Relaxed surfaces of Zn2SnO4 (P4122)

Miller indices refer to the conventional cell with roughly a = 6.1 Å, c = 8.6 Å. A slab's termination, or an adsorbate's site, needn't be the most stable one. Unless it was free, the lattice is the bulk crystal's, which may come from another functional.

A (001) slab (64 O, 16 Sn and 32 Zn atoms), relaxed in r2SCAN+rVV10:
112
Lattice="8.6555 0 0 0 8.6555 0 0 0 31.4754" pbc="T T F"
O 7.774 1.345 7.649
Zn 6.46 0.19 7.869
O 3.122 0.896 8.082
O 7.352 5.268 8.112
Zn 1.099 1.044 8.206
O 5.521 3.188 8.173
O 3.455 5.641 8.25
O 1.095 7.672 8.182
O 0.885 3.11 8.325
Sn 7.511 3.285 8.279
Zn 5.345 5.191 8.289
Sn 3.079 7.578 8.342
O 5.275 7.587 8.312
Zn 8.606 6.415 9.133
Zn 4.246 2.1 9.17
O 7.68 3.09 10.337
Sn 1.17 3.19 10.328
Zn 3.346 5.286 10.288
O 7.496 7.661 10.32
O 5.516 0.948 10.432
O 1.058 1.15 10.355
O 3.197 3.261 10.394
O 1.128 5.291 10.412
O 5.396 5.471 10.388
O 3.384 7.529 10.376
Sn 5.47 7.48 10.424
Zn 7.759 0.996 10.563
Zn 2.184 0.013 11.482
Zn 6.532 4.303 11.463
O 1.149 3.384 12.41
O 3.173 5.395 12.44
Sn 5.466 1.162 12.517
Zn 3.35 3.369 12.497
Sn 1.148 5.489 12.481
O 5.499 7.708 12.471
O 7.499 1.048 12.553
O 3.374 1.161 12.604
O 5.383 3.18 12.587
O 7.695 5.493 12.591
O 1.031 7.515 12.573
Zn 7.66 7.663 12.552
Zn 0.028 2.225 13.605
Zn 4.311 6.509 13.591
O 5.275 1.151 14.589
O 3.258 3.187 14.607
O 0.953 5.475 14.561
O 7.596 7.502 14.639
O 1.151 1.061 14.719
Sn 3.176 1.16 14.67
Zn 5.29 3.359 14.669
O 7.51 3.379 14.742
O 5.478 5.391 14.715
Sn 7.509 5.477 14.668
Zn 0.977 7.674 14.667
O 3.177 7.706 14.74
Zn 2.119 4.331 15.731
Zn 6.447 8.652 15.744
O 3.182 0.949 16.733
O 7.505 5.277 16.735
Zn 0.963 0.968 16.806
Sn 7.504 3.167 16.805
O 5.479 3.266 16.756
Zn 5.305 5.309 16.808
O 3.268 5.482 16.836
Sn 3.181 7.506 16.808
O 1.15 7.592 16.761
O 7.585 1.141 16.868
O 0.947 3.176 16.887
O 5.281 7.508 16.914
Zn 4.356 2.103 17.871
Zn 8.639 6.474 17.884
O 1.055 1.148 18.889
O 7.702 3.167 18.872
O 3.172 3.28 18.922
Zn 3.332 5.32 18.923
O 5.358 5.468 18.902
O 3.367 7.49 18.884
Zn 7.678 0.959 18.978
Sn 1.138 3.166 18.958
O 1.172 5.275 19.004
Sn 5.475 7.495 18.994
O 7.5 7.588 19.036
O 5.477 0.944 19.066
Zn 2.204 0.025 20.012
Zn 6.512 4.315 19.994
Zn 3.431 3.332 20.913
O 1.188 3.379 21.044
Sn 5.498 1.138 21.148
O 7.525 1.066 21.082
O 3.352 1.238 21.138
O 5.386 3.178 21.12
Sn 1.142 5.503 21.051
O 7.712 5.455 21.099
O 1.068 7.512 21.088
O 5.455 7.692 21.064
O 3.169 5.323 21.155
Zn 7.674 7.697 21.187
Zn 8.574 2.227 22.305
Zn 4.278 6.568 22.342
Sn 7.407 5.405 23.134
Sn 3.183 1.043 23.196
O 5.213 1.218 23.151
O 0.947 5.396 23.163
O 7.783 7.342 23.226
Zn 1.018 7.792 23.186
O 1.193 1.14 23.302
Zn 5.426 3.283 23.27
O 5.423 5.311 23.293
O 7.45 3.432 23.394
O 3.024 7.715 23.363
Zn 2.132 4.138 23.606
O 3.446 2.982 23.826

A (110) slab (48 O, 12 Sn and 24 Zn atoms), relaxed in r2SCAN+rVV10:
84
Lattice="8.5977 0 0 0 8.6555 0 0 0 27.2632" pbc="T T F"
O 4.051 0.777 7.706
Zn 5.343 1.985 7.879
O 0.082 1.229 8.125
O 6.273 7.513 8.109
O 2.159 3.069 8.157
Zn 0.12 3.239 8.213
O 4.426 5.446 8.158
Zn 6.44 5.473 8.197
O 6.483 3.282 8.288
O 8.382 5.164 8.264
Sn 2.054 1.091 8.367
Sn 4.301 7.417 8.375
O 2.289 7.72 8.382
Zn 7.531 8.619 9.14
Zn 3.232 4.304 9.221
Sn 0.028 5.47 10.228
O 6.315 1.164 10.313
O 2.287 1.063 10.382
Sn 6.475 3.21 10.371
O 8.524 3.343 10.396
O 6.539 5.281 10.394
O 0.043 7.498 10.363
O 4.261 7.614 10.389
O 4.398 3.161 10.513
O 2.087 5.442 10.475
Zn 2.134 7.648 10.479
Zn 4.277 0.927 10.679
Zn 1.102 2.184 11.5
Zn 5.394 6.456 11.508
Zn 6.474 0.97 12.424
O 0.095 5.49 12.378
Zn 8.583 7.645 12.408
O 6.372 3.16 12.457
O 2.105 7.495 12.524
O 8.542 1.028 12.589
O 4.383 1.157 12.634
Sn 4.309 3.193 12.642
O 2.254 3.366 12.619
O 4.221 5.284 12.624
Sn 2.152 5.464 12.589
O 6.501 7.61 12.637
Zn 7.532 4.376 13.567
Zn 3.233 8.607 13.697
O 6.553 0.961 14.645
Sn 0.01 1.135 14.621
O 0.084 3.17 14.629
O 2.202 5.373 14.626
O 8.519 7.699 14.639
O 4.243 3.3 14.674
O 6.404 5.488 14.739
Sn 6.451 7.519 14.674
O 2.073 1.168 14.806
Zn 2.176 3.357 14.839
Zn 4.285 5.338 14.855
O 4.394 7.494 14.886
Zn 5.401 2.144 15.764
Zn 1.095 6.527 15.755
Zn 8.575 3.401 16.584
O 0.099 1.167 16.751
Zn 6.432 5.336 16.784
O 6.385 7.541 16.788
O 4.225 0.985 16.867
Sn 2.176 1.117 16.892
O 6.586 3.264 16.881
O 8.559 5.369 16.874
O 4.342 5.485 16.9
O 2.24 7.702 16.869
O 2.016 3.163 16.95
Sn 4.327 7.513 17.035
Zn 7.531 0.024 18.042
Zn 3.232 4.364 18.124
Sn 6.353 3.236 18.896
O 6.588 5.263 18.881
Sn 0.002 5.567 18.888
O 2.184 1.045 18.975
O 4.083 7.819 19
Zn 4.419 1.089 19.05
O 6.458 1.259 19.106
O 4.381 3.099 19.138
O 0.127 7.537 19.106
Zn 2.141 7.511 19.066
O 1.974 5.47 19.154
Zn 1.044 2.343 19.384
O 8.35 3.55 19.557

A (001) slab (96 O, 24 Sn and 48 Zn atoms), relaxed in r2SCAN+rVV10 with the first 62 atoms held:
168
Lattice="8.6555 0 0 0 8.6555 0 0 0 40.073" pbc="T T F"
O 7.505 3.375 14.745
O 3.178 7.702 14.745
Zn 6.456 0 15.738
Zn 2.129 4.328 15.738
O 3.178 0.953 16.73
O 7.505 5.281 16.73
Zn 0.974 0.974 16.812
Sn 7.502 3.174 16.812
O 5.474 3.264 16.759
Zn 5.302 5.302 16.812
Sn 3.174 7.502 16.812
O 1.146 7.592 16.759
O 7.592 1.146 16.866
O 0.953 3.178 16.895
O 3.264 5.474 16.866
O 5.281 7.505 16.895
Zn 4.328 2.129 17.887
Zn 0 6.456 17.887
O 1.063 1.146 18.908
O 7.702 3.178 18.879
O 5.391 5.474 18.908
O 3.375 7.505 18.879
O 5.478 0.953 19.044
Zn 7.681 0.974 18.962
Sn 1.153 3.174 18.962
O 3.182 3.264 19.016
O 1.15 5.281 19.044
Zn 3.354 5.302 18.962
Sn 5.481 7.502 18.962
O 7.509 7.592 19.016
Zn 2.199 0 20.037
Zn 6.527 4.328 20.037
O 1.15 3.375 21.029
O 5.478 7.702 21.029
O 7.509 1.063 21.057
Sn 5.481 1.153 21.111
Zn 3.354 3.354 21.111
O 3.182 5.391 21.057
Sn 1.153 5.481 21.111
Zn 7.681 7.681 21.111
O 3.375 1.15 21.194
O 5.391 3.182 21.165
O 7.702 5.478 21.194
O 1.063 7.509 21.165
Zn 0 2.199 22.186
Zn 4.328 6.527 22.186
O 5.281 1.15 23.178
O 3.264 3.182 23.207
O 0.953 5.478 23.178
O 7.592 7.509 23.207
O 1.146 1.063 23.314
Sn 3.174 1.153 23.261
Zn 5.302 3.354 23.261
O 7.505 3.375 23.343
O 5.474 5.391 23.314
Sn 7.502 5.481 23.261
Zn 0.974 7.681 23.261
O 3.178 7.702 23.343
Zn 6.456 0 24.335
Zn 2.129 4.328 24.335
O 3.178 0.953 25.328
O 7.505 5.281 25.328
O 7.773 1.345 7.652
Zn 6.461 0.187 7.872
O 3.122 0.895 8.083
O 7.351 5.267 8.113
Zn 1.098 1.043 8.208
O 5.522 3.187 8.176
O 1.095 7.671 8.185
O 0.886 3.108 8.328
Sn 7.512 3.284 8.282
Zn 5.345 5.191 8.291
O 3.455 5.64 8.252
Sn 3.079 7.577 8.345
O 5.275 7.585 8.314
Zn 8.606 6.413 9.135
Zn 4.246 2.099 9.172
O 7.68 3.089 10.339
Sn 1.171 3.189 10.331
Zn 3.346 5.285 10.291
O 7.496 7.659 10.32
O 5.516 0.946 10.433
O 1.059 1.149 10.356
O 3.197 3.26 10.395
O 1.128 5.29 10.415
O 5.396 5.47 10.389
O 3.384 7.527 10.378
Sn 5.469 7.478 10.426
Zn 7.759 0.995 10.564
Zn 2.184 0.011 11.483
Zn 6.532 4.301 11.464
O 1.149 3.382 12.412
O 3.174 5.394 12.441
Sn 5.467 1.16 12.518
Zn 3.351 3.368 12.499
Sn 1.149 5.487 12.485
O 5.5 7.706 12.472
O 7.5 1.046 12.554
O 3.375 1.158 12.605
O 5.383 3.178 12.587
O 7.696 5.491 12.591
O 1.032 7.513 12.574
Zn 7.661 7.661 12.55
Zn 0.028 2.223 13.608
Zn 4.312 6.508 13.593
O 5.276 1.15 14.587
O 3.259 3.186 14.608
O 0.955 5.472 14.565
O 7.597 7.5 14.636
O 1.153 1.06 14.719
Sn 3.179 1.157 14.671
Zn 5.292 3.356 14.67
O 5.476 5.387 14.716
Sn 7.509 5.475 14.666
Zn 0.977 7.674 14.667
Zn 0.964 0.972 25.403
Sn 7.506 3.171 25.402
O 5.481 3.268 25.354
Zn 5.305 5.31 25.406
O 3.269 5.483 25.437
Sn 3.181 7.508 25.407
O 1.149 7.596 25.357
O 7.587 1.142 25.465
O 0.948 3.178 25.486
O 5.282 7.512 25.508
Zn 4.356 2.104 26.465
Zn 8.64 6.475 26.48
O 1.055 1.149 27.486
O 7.703 3.169 27.468
O 3.172 3.282 27.519
Zn 3.333 5.322 27.523
O 5.359 5.47 27.499
O 3.368 7.493 27.482
Zn 7.678 0.96 27.574
Sn 1.139 3.168 27.555
O 1.172 5.277 27.601
Sn 5.477 7.497 27.588
O 7.502 7.59 27.632
O 5.477 0.945 27.661
Zn 2.204 0.027 28.609
Zn 6.512 4.317 28.59
Zn 3.431 3.333 29.509
O 1.188 3.382 29.64
Sn 1.142 5.505 29.647
Sn 5.499 1.139 29.742
O 7.525 1.068 29.678
O 3.353 1.239 29.734
O 5.386 3.179 29.717
O 7.712 5.456 29.695
O 1.068 7.513 29.684
O 5.455 7.693 29.658
O 3.168 5.324 29.753
Zn 7.673 7.699 29.783
Zn 8.574 2.229 30.901
Zn 4.278 6.571 30.938
O 5.214 1.22 31.745
Sn 7.406 5.406 31.728
Sn 3.184 1.044 31.791
O 0.948 5.398 31.759
O 7.783 7.343 31.821
Zn 1.017 7.792 31.782
O 1.194 1.14 31.897
Zn 5.426 3.285 31.865
O 5.423 5.312 31.888
O 7.449 3.433 31.99
O 3.024 7.716 31.96
Zn 2.133 4.14 32.201
O 3.446 2.983 32.421

A (100) slab (48 O, 12 Sn and 24 Zn atoms), relaxed in r2SCAN+rVV10 with the first 34 atoms held:
84
Lattice="6.1203 0 0 0 8.5977 0 0 0 32.641" pbc="T T F"
O 1.562 2.096 13.202
O 4.558 2.203 13.202
Zn 1.378 0 13.26
Zn 4.743 4.299 13.26
O 4.558 6.394 13.319
O 1.562 6.502 13.319
Zn 0 6.448 14.638
Sn 3.06 6.448 14.689
Zn 4.565 1.075 14.815
Zn 1.555 3.224 14.815
O 3.199 4.381 14.833
O 6.062 4.353 14.823
O 0.059 8.544 14.823
O 2.921 8.515 14.833
O 4.547 6.366 16.181
O 1.573 6.531 16.181
Sn 1.429 0 16.321
Sn 4.691 4.299 16.321
O 1.573 2.067 16.46
O 4.547 2.232 16.46
O 0.059 0.054 17.818
O 2.921 0.082 17.808
O 3.199 4.216 17.808
O 6.062 4.245 17.818
Zn 1.555 5.374 17.826
Zn 4.565 7.523 17.826
Zn 0 2.149 18.003
Sn 3.06 2.149 17.952
O 1.562 2.096 19.322
O 4.558 2.203 19.322
Zn 1.378 0 19.381
Zn 4.743 4.299 19.381
O 4.558 6.394 19.439
O 1.562 6.502 19.439
O 1.46 6.384 7.117
O 4.662 6.519 7.118
Zn 6.058 5.223 7.42
Zn 0.064 7.679 7.42
Sn 3.061 6.45 8.413
O 0.129 0.444 8.641
O 5.992 3.86 8.642
O 3.165 4.392 8.697
O 2.955 8.509 8.697
Zn 4.503 0.851 9.181
Zn 1.618 3.452 9.183
O 4.506 6.372 10.001
O 1.615 6.528 10.001
Sn 4.671 4.357 10.14
Sn 1.448 8.543 10.14
O 1.598 2.023 10.421
O 4.521 2.278 10.42
O 0.055 0.033 11.636
O 6.065 4.268 11.636
O 2.938 0.076 11.673
O 3.181 4.224 11.673
Zn 1.563 5.442 11.66
Zn 4.556 7.458 11.662
Zn 0 2.151 11.88
Sn 3.06 2.15 11.876
Zn 0 6.449 20.761
Sn 3.06 6.449 20.765
Zn 4.557 1.143 20.981
Zn 1.564 3.159 20.979
O 6.066 4.331 21.005
O 3.182 4.375 20.968
O 2.939 8.523 20.968
O 0.055 8.567 21.005
O 4.522 6.322 22.22
O 1.599 6.577 22.221
Sn 1.449 0.058 22.501
Sn 4.672 4.245 22.501
O 1.614 2.073 22.64
O 4.505 2.229 22.64
Zn 1.618 5.149 23.46
Zn 4.503 7.751 23.458
O 2.955 0.093 23.944
O 3.165 4.21 23.944
O 5.992 4.743 24
O 0.128 8.158 23.999
Sn 3.06 2.152 24.228
Zn 0.063 0.924 25.221
Zn 6.056 3.38 25.221
O 4.661 2.085 25.524
O 1.459 2.22 25.523

A (110) slab (80 O, 20 Sn and 40 Zn atoms), relaxed in r2SCAN+rVV10 with the first 56 atoms held:
140
Lattice="8.5977 0 0 0 8.6555 0 0 0 35.9187" pbc="T T F"
Zn 3.224 0 13.667
O 6.531 0.953 14.645
Sn 0 1.153 14.642
O 4.245 3.264 14.649
O 2.203 5.391 14.649
Sn 6.448 7.502 14.642
O 8.515 7.702 14.645
O 0.054 3.182 14.732
O 6.394 5.474 14.732
O 2.067 1.15 14.842
Zn 2.149 3.354 14.821
Zn 4.299 5.302 14.821
O 4.381 7.505 14.842
Zn 5.374 2.129 15.795
Zn 1.075 6.527 15.795
O 0.082 1.15 16.749
O 6.366 7.505 16.749
Zn 0 3.354 16.77
Zn 6.448 5.302 16.77
O 4.216 0.953 16.945
Sn 2.149 1.153 16.949
O 2.096 3.182 16.859
O 6.502 3.264 16.942
O 8.544 5.391 16.942
O 4.353 5.474 16.859
Sn 4.299 7.502 16.949
O 2.232 7.702 16.945
Zn 7.523 0 17.924
Zn 3.224 4.328 17.994
O 2.203 1.063 18.977
Sn 6.448 3.174 18.97
O 8.515 3.375 18.973
O 6.531 5.281 18.973
Sn 0 5.481 18.97
O 4.245 7.592 18.977
Zn 4.299 0.974 19.149
O 6.394 1.146 19.06
O 0.054 7.509 19.06
Zn 2.149 7.681 19.149
O 4.381 3.178 19.17
O 2.067 5.478 19.17
Zn 1.075 2.199 20.123
Zn 5.374 6.456 20.123
Zn 6.448 0.974 21.097
O 6.366 3.178 21.076
O 0.082 5.478 21.076
Zn 0 7.681 21.097
O 4.353 1.146 21.187
O 2.096 7.509 21.187
O 8.544 1.063 21.269
Sn 4.299 3.174 21.277
O 2.232 3.375 21.273
O 4.216 5.281 21.273
Sn 2.149 5.481 21.277
O 6.502 7.592 21.269
Zn 7.523 4.328 22.252
O 4.05 0.79 7.708
Zn 5.34 2 7.876
O 0.08 1.24 8.125
O 6.272 7.521 8.105
O 2.159 3.079 8.156
Zn 0.122 3.252 8.214
O 4.423 5.454 8.154
Zn 6.441 5.483 8.201
O 6.483 3.294 8.286
O 8.384 5.177 8.274
Sn 2.051 1.101 8.366
Sn 4.3 7.425 8.366
O 2.288 7.73 8.375
Zn 7.531 8.626 9.138
Zn 3.226 4.319 9.222
Sn 0.026 5.477 10.242
O 6.315 1.172 10.309
O 2.286 1.07 10.381
Sn 6.476 3.216 10.369
O 8.525 3.349 10.396
O 6.536 5.287 10.394
O 0.042 7.507 10.368
O 4.257 7.616 10.38
O 4.396 3.172 10.504
O 2.084 5.449 10.488
Zn 2.133 7.648 10.472
Zn 4.282 0.929 10.659
Zn 1.101 2.192 11.498
Zn 5.389 6.46 11.499
Zn 6.474 0.986 12.434
O 0.09 5.489 12.392
Zn 8.592 7.666 12.413
O 6.373 3.165 12.453
O 2.099 7.511 12.517
O 8.542 1.051 12.607
O 4.384 1.164 12.607
Sn 4.304 3.196 12.627
O 2.243 3.375 12.631
O 4.214 5.289 12.624
Sn 2.143 5.481 12.61
O 6.505 7.618 12.616
Zn 7.549 4.349 13.595
Zn 3.25 8.635 22.324
O 6.542 0.952 23.288
Sn 0.005 1.131 23.292
O 0.085 3.164 23.311
O 4.243 3.276 23.312
O 2.206 5.366 23.303
Sn 6.442 7.502 23.309
O 8.513 7.695 23.295
O 6.398 5.472 23.401
O 2.074 1.163 23.466
Zn 2.175 3.342 23.485
Zn 4.293 5.317 23.506
O 4.389 7.494 23.527
Zn 5.4 2.136 24.421
Zn 1.09 6.523 24.42
Zn 8.581 3.399 25.26
O 0.097 1.156 25.414
Zn 6.432 5.335 25.447
O 6.383 7.535 25.431
O 4.226 0.979 25.523
Sn 2.177 1.112 25.55
O 6.585 3.257 25.538
O 8.555 5.367 25.539
O 2.237 7.697 25.525
O 2.017 3.156 25.609
O 4.341 5.476 25.551
Sn 4.324 7.506 25.676
Zn 7.525 0.009 26.696
Zn 3.232 4.357 26.78
O 6.587 5.253 27.544
O 2.184 1.034 27.633
Sn 6.35 3.226 27.552
Sn 0.001 5.558 27.553
O 4.085 7.807 27.645
Zn 4.421 1.076 27.705
Zn 2.142 7.5 27.718
O 6.457 1.249 27.762
O 4.379 3.088 27.793
O 1.973 5.462 27.813
O 0.125 7.529 27.764
Zn 1.041 2.328 28.043
O 8.349 3.538 28.211
